Relaxed point defects in Hg9Cd9Zn2Te4S16 (P-4)

Each is one defect in a periodic cell, named by the atoms that it adds and removes. Nearby atoms may have rearranged, and its site needn't be the most stable one. Unless it was free, the lattice is the bulk crystal's, which may come from another functional.

One Cd vacancy (Cd17Hg18S32Te8Zn4), relaxed in r2SCAN+rVV10:
79
Lattice="0 0 11.909 13.2577 0 0 13.2577 13.2577 11.909" pbc="T T T"
Te 2.648 0.864 1.563
Hg 0.288 0.174 2.772
Hg 4.122 1.3 4.047
S 7.993 0.695 4.405
S 7.445 4.588 4.445
Te 12.287 2.062 4.466
S 16.699 3.55 4.597
Hg 9.51 1.961 5.747
Hg 14.501 2.869 5.939
Cd 9.221 5.53 5.907
Cd 5.596 4.038 6.014
S 6.098 1.865 7.322
S 13.961 4.971 7.315
S 17.961 5.972 7.418
Te 2.195 0.731 7.457
S 9.874 3.599 7.51
S 8.619 7.44 7.453
Hg 12.11 4.216 8.826
Hg 14.63 8.999 8.815
Cd 7.947 2.614 8.918
Cd 15.984 5.336 8.86
Cd 19.895 6.752 8.866
Cd 10.61 7.815 8.992
Hg 4.354 1.322 9.155
S 7.287 4.701 10.214
S 8.432 0.546 10.308
S 3.5 3.429 10.357
Te 13.933 11.147 10.419
Te 12.485 2.067 10.503
S 15.124 7.096 10.509
S 19.183 8.59 10.46
S 9.799 9.74 10.451
S 11.266 5.951 10.612
Cd 5.466 4.005 11.846
Zn 13.193 6.62 11.784
Cd 17.2 7.79 11.843
Zn 6.852 0.014 11.912
Hg 10.142 1.596 11.915
Hg 14.762 2.835 11.875
Cd 9.089 5.212 11.892
Hg 16.16 11.798 11.912
Cd 21.081 9.291 12.028
Hg 11.738 10.376 12.012
S 6.703 2.145 13.129
S 14.046 4.945 13.228
S 12.606 8.318 13.269
S 20.555 11.425 13.319
S 8.624 2.98 13.383
S 18.031 5.92 13.376
S 8.588 7.235 13.374
S 16.705 9.758 13.38
Te 24.41 12.654 13.437
Hg 14.638 9.014 14.69
Cd 16.044 5.359 14.8
Cd 10.594 7.911 14.778
Cd 18.658 10.61 14.78
Cd 6.707 6.532 14.983
Hg 12.492 4.405 15.056
Hg 22.424 12.016 15.289
S 19.167 8.593 16.29
S 23.019 9.772 16.306
Te 13.871 11.12 16.299
S 15.163 7.138 16.439
S 11.376 6.181 16.498
S 18.133 12.371 16.617
Zn 13.266 6.712 17.786
Cd 17.233 7.852 17.76
Cd 21.04 9.318 17.85
Hg 11.701 10.295 17.949
Hg 15.982 11.596 17.971
Zn 19.912 13.144 18.027
Te 24.217 12.743 19.013
S 12.578 8.345 19.315
S 20.454 11.302 19.314
S 16.735 9.701 19.459
Hg 26.366 13.194 20.624
Cd 18.638 10.622 20.931
Hg 22.553 11.723 20.925
S 18.251 12.607 22.507
